Relaxed structures from a DFT study of Si on N's site in Si3N4 (P63/m)

They can include metastable forms and reference structures, such as a clean host or a free molecule. Learned potentials proposed many of the starting structures, and made any amorphous part.

A periodic cell (N95Si73, net moment 1 μB), relaxed in HSE06:
168
Lattice="0 -13.173 0 11.4082 -6.5865 0 -3.8027 6.5865 11.6245" pbc="T T T"
Si 11.155 -17.046 0.727
N 8.611 -15.324 0.724
Si 5.376 -14.686 0.72
Si 10.025 -14.316 0.725
N 5.162 -12.971 0.713
N 1.325 -11.204 0.727
N 9.004 -11.155 0.723
Si 7.325 -10.631 0.717
N 7.507 -8.939 0.721
N 0 -8.754 0.728
N 4.802 -8.76 0.728
Si 9.175 -8.623 0.726
Si 1.599 -8.122 0.734
Si 6.231 -7.774 0.726
Si 9.535 -6.533 0.728
N 1.468 -6.403 0.739
N 5.193 -4.615 0.729
Si 3.606 -3.907 0.735
N 1.001 -2.193 0.728
N 3.789 -2.192 0.73
Si 2.399 -1.156 0.729
Si 7.807 -15.806 2.185
N 6.221 -15.116 2.168
N 2.371 -13.376 2.181
N 9.993 -13.372 2.177
Si 5.135 -12.044 2.173
Si 2.177 -11.648 2.181
Si 9.841 -11.648 2.191
N 6.574 -11.084 2.189
N 3.777 -10.98 2.172
Si 4.006 -9.267 2.181
N 2.423 -8.572 2.192
N 6.238 -6.799 2.167
Si 1.427 -5.461 2.183
Si 6.019 -5.07 2.185
N 0.044 -4.447 2.174
N 2.803 -4.411 2.184
N 7.578 -4.341 2.246
Si 0.247 -2.74 2.206
N 10.371 -17.422 2.252
N 10.012 -8.818 2.271
Si 8.992 -5.313 2.39
N 8.622 -15.317 3.638
Si 5.388 -14.696 3.627
Si 10.03 -14.307 3.64
N 5.172 -12.98 3.622
N 1.368 -11.192 3.648
N 8.977 -11.232 3.634
Si 7.399 -10.517 3.616
N 4.829 -8.762 3.624
N 7.608 -8.795 3.617
Si 1.613 -8.096 3.649
Si 6.238 -7.746 3.628
N 1.453 -6.378 3.642
N 5.177 -4.631 3.636
Si 3.599 -3.913 3.64
N 1.031 -2.183 3.643
N 3.801 -2.198 3.632
Si 2.424 -1.152 3.636
Si -0.191 -10.437 3.683
N 0.019 -8.733 3.681
Si 9.206 -8.126 3.651
N 9.046 -6.383 3.759
Si 5.182 -12.015 5.051
Si 2.214 -11.648 5.092
N 3.807 -10.972 5.075
N 6.587 -10.996 5.064
Si 4.027 -9.259 5.084
N 2.444 -8.557 5.095
N -1.399 -6.783 5.097
N 6.206 -6.791 5.077
Si 1.391 -5.426 5.086
Si -1.586 -5.064 5.087
Si 6.026 -5.065 5.087
N 0.007 -4.391 5.079
N 2.789 -4.404 5.09
N 7.622 -4.389 5.114
Si 0.217 -2.676 5.096
Si 7.825 -2.669 5.086
N -1.365 -1.975 5.111
N 6.233 -1.98 5.068
N 2.391 -0.201 5.089
N -1.012 2.209 5.125
Si 9.011 -5.424 5.175
N 8.631 -15.34 6.538
N 5.225 -12.971 6.481
N 1.384 -11.198 6.55
N 8.985 -11.196 6.533
Si 7.405 -10.484 6.508
N 4.835 -8.756 6.533
N 7.62 -8.771 6.517
Si 1.602 -8.102 6.541
Si -1.373 -7.735 6.544
Si 6.238 -7.735 6.531
N 1.416 -6.379 6.532
N 5.184 -4.612 6.534
Si 3.598 -3.908 6.539
N 1.031 -2.178 6.545
N 3.809 -2.192 6.537
Si 5.402 -1.523 6.518
Si 2.428 -1.153 6.541
Si -0.197 -10.483 6.569
N 0.012 -8.77 6.562
Si 9.213 -8.103 6.556
N 9.036 -6.379 6.603
Si 5.207 -12.012 7.907
N 3.82 -10.975 7.968
N 6.592 -10.964 7.954
Si 4.025 -9.255 7.984
N 2.436 -8.557 7.992
N -1.412 -6.786 7.996
N 6.208 -6.782 7.977
Si 1.378 -5.432 7.98
Si -1.591 -5.061 7.988
Si 6.02 -5.063 7.984
N 0.003 -4.389 7.986
N 2.785 -4.417 7.986
N 7.613 -4.388 8.011
Si 0.224 -2.677 7.996
Si 7.82 -2.672 7.986
N -1.357 -1.976 8.002
N 6.234 -1.979 7.964
N 2.401 -0.207 7.997
Si -2.408 1.166 8.034
Si 2.226 1.52 7.995
N -1.013 2.191 8.013
N 5.242 0.202 9.322
Si 7.414 -10.436 9.395
N 4.82 -8.73 9.434
N 7.625 -8.732 9.398
Si 1.587 -8.106 9.436
Si -1.377 -7.737 9.447
Si 6.228 -7.72 9.434
N 1.37 -6.391 9.421
N -2.435 -4.605 9.432
N 5.173 -4.646 9.435
Si 3.593 -3.934 9.44
N 3.803 -2.212 9.447
Si -2.189 -1.51 9.445
Si 5.401 -1.542 9.425
Si 2.434 -1.162 9.447
N 1.376 1.957 9.447
N -2.773 4.408 9.439
N 0.001 -8.782 9.456
N 1.027 -2.18 9.456
N -2.347 0.207 9.467
Si -0.2 2.677 9.459
Si 5.19 -11.9 10.691
N 3.776 -10.928 10.835
N 6.569 -10.835 10.826
N 6.208 -2.232 10.805
Si 4.005 -9.219 10.887
N 2.419 -8.527 10.895
N -1.431 -6.788 10.901
N 6.19 -6.785 10.897
Si 1.332 -5.458 10.875
Si -1.626 -5.061 10.898
Si 6.038 -5.061 10.881
N 2.771 -4.499 10.868
N -0.026 -4.395 10.895
N 7.649 -4.446 10.912
Si 0.204 -2.682 10.899
N -1.38 -1.987 10.901
N 2.435 -0.214 10.909
Si -2.376 1.127 10.921
Si 2.218 1.516 10.897
N -1 2.177 10.913
Si -3.557 3.847 10.876

A periodic cell (N95Si73, charge -1), relaxed in HSE06:
168
Lattice="0 -13.173 0 11.4082 -6.5865 0 -3.8027 6.5865 11.6245" pbc="T T T"
N 8.706 -15.415 0.728
Si 5.701 -14.513 0.726
Si 10.043 -14.325 0.729
N 5.38 -12.814 0.726
N 8.951 -11.223 0.725
N 1.391 -11.099 0.728
Si -0.221 -10.486 0.729
Si 7.382 -10.487 0.723
N 0 -8.782 0.727
N 7.605 -8.782 0.725
N 4.818 -8.727 0.725
Si 1.586 -8.121 0.729
Si 9.194 -8.123 0.723
Si 6.24 -7.736 0.723
N 1.311 -6.419 0.728
N 9.046 -6.396 0.725
N 5.226 -4.84 0.726
Si 3.594 -4.268 0.726
Si 3.803 -2.196 0.718
N 0.801 -2.106 0.726
Si 2.112 -0.979 0.726
N 10.409 -17.602 2.189
Si 7.911 -15.872 2.204
N 6.444 -15.007 2.225
N 9.973 -13.387 2.189
N 2.169 -13.262 2.225
Si 5.197 -11.959 2.191
Si 9.788 -11.665 2.181
Si 2.184 -11.559 2.204
N 3.8 -10.943 2.184
N 6.586 -10.931 2.204
Si 4.018 -9.231 2.181
N 9.976 -8.59 2.204
N 2.433 -8.53 2.189
N 6.254 -6.825 2.204
Si 1.312 -5.502 2.204
Si 9.01 -5.451 2.181
Si 6.058 -5.108 2.191
N 2.795 -4.664 2.225
N -0.029 -4.41 2.184
N 7.636 -4.406 2.184
Si 0.152 -2.692 2.191
Si 5.41 -14.685 3.592
N 5.186 -12.952 3.617
N 8.97 -11.212 3.641
N 0 -8.782 3.631
N 4.818 -8.749 3.641
N 9.027 -6.385 3.641
N 5.204 -4.603 3.617
Si 3.591 -3.93 3.592
N 1.017 -2.205 3.617
Si 2.406 -1.145 3.593
N 8.708 -15.412 3.672
Si 10.045 -14.324 3.654
N 1.388 -11.098 3.671
Si -0.223 -10.484 3.653
Si 7.398 -10.487 3.653
N 7.605 -8.782 3.687
Si 1.586 -8.124 3.653
Si 9.185 -8.109 3.653
Si 6.232 -7.75 3.653
N 1.312 -6.422 3.671
N 3.802 -2.196 3.69
Si 5.174 -12.021 5.081
Si 2.205 -11.639 5.093
N 3.802 -10.974 5.092
N 6.581 -11.002 5.092
Si 4.012 -9.26 5.09
N 2.435 -8.547 5.103
N -1.422 -6.79 5.104
N 6.195 -6.785 5.093
Si 1.372 -5.443 5.093
Si 8.988 -5.432 5.09
Si -1.593 -5.068 5.09
Si 6.015 -5.057 5.081
N -0.003 -4.393 5.092
N 2.787 -4.436 5.066
N 7.608 -4.392 5.092
Si 0.218 -2.681 5.081
Si 7.831 -2.676 5.093
N -1.368 -1.972 5.093
N 6.25 -1.955 5.066
N 2.37 -0.196 5.066
N -1.014 2.164 5.103
N 5.205 -12.974 6.53
N 8.98 -11.195 6.534
Si 7.393 -10.5 6.54
N 0 -8.782 6.532
N 4.828 -8.765 6.534
Si 9.199 -8.107 6.54
Si 6.224 -7.739 6.54
N 9.008 -6.385 6.534
N 5.175 -4.607 6.53
Si 3.583 -3.912 6.516
N 1.028 -2.178 6.53
N 3.803 -2.195 6.53
Si 5.398 -1.528 6.516
Si 2.426 -1.147 6.516
N 8.633 -15.356 6.551
N 1.376 -11.191 6.551
Si -0.214 -10.499 6.56
N 7.605 -8.782 6.552
Si 1.594 -8.109 6.56
Si -1.38 -7.738 6.56
N 1.398 -6.385 6.551
Si 5.182 -12.023 7.982
N 3.806 -10.98 7.985
N 6.589 -11.012 7.985
Si 4.025 -9.264 7.99
N 2.446 -8.54 8.01
N -1.432 -6.785 8.011
N 6.182 -6.787 7.985
Si 1.374 -5.433 7.996
Si -1.595 -5.055 7.99
Si 6.01 -5.063 7.982
N 0 -4.386 7.985
N 2.779 -4.414 7.974
N 7.601 -4.393 7.985
Si 0.216 -2.673 7.982
Si 7.821 -2.68 7.996
N -1.363 -1.961 7.985
N 6.236 -1.972 7.974
N 2.393 -0.2 7.974
Si -2.43 1.147 7.99
Si 2.213 1.527 7.996
N -1.014 2.152 8.01
Si 7.382 -10.486 9.432
N 0 -8.782 9.379
N 4.905 -8.826 9.409
N 7.605 -8.782 9.448
Si 6.242 -7.737 9.432
N 5.167 -4.624 9.432
N -2.415 -4.512 9.41
Si 3.594 -3.899 9.415
N 1.017 -2.162 9.433
N 3.802 -2.196 9.389
Si -2.216 -1.537 9.432
Si 5.382 -1.524 9.415
Si 2.431 -1.163 9.415
N -2.491 0.165 9.409
N 5.224 0.2 9.432
Si 1.607 -8.097 9.485
Si -1.396 -7.732 9.485
N 1.385 -6.364 9.46
N 1.401 1.983 9.46
Si -0.211 2.657 9.485
N -2.786 4.381 9.46
Si 5.207 -12.038 10.893
N 3.833 -10.993 10.893
N 6.606 -11.016 10.894
Si 4.108 -9.286 10.877
N 2.642 -8.42 10.852
N 6.17 -6.799 10.894
N -1.634 -6.675 10.852
Si 1.395 -5.372 10.885
Si 5.984 -5.077 10.893
Si -1.617 -4.972 10.877
N -0.002 -4.356 10.893
N 7.576 -4.41 10.893
N 2.784 -4.344 10.867
Si 7.758 -2.692 10.885
Si 0.216 -2.644 10.893
N 6.173 -2.003 10.867
N -1.368 -1.944 10.894
N 2.451 -0.239 10.867
Si -2.491 1.086 10.877
Si 2.255 1.478 10.885
N -1.008 1.922 10.852
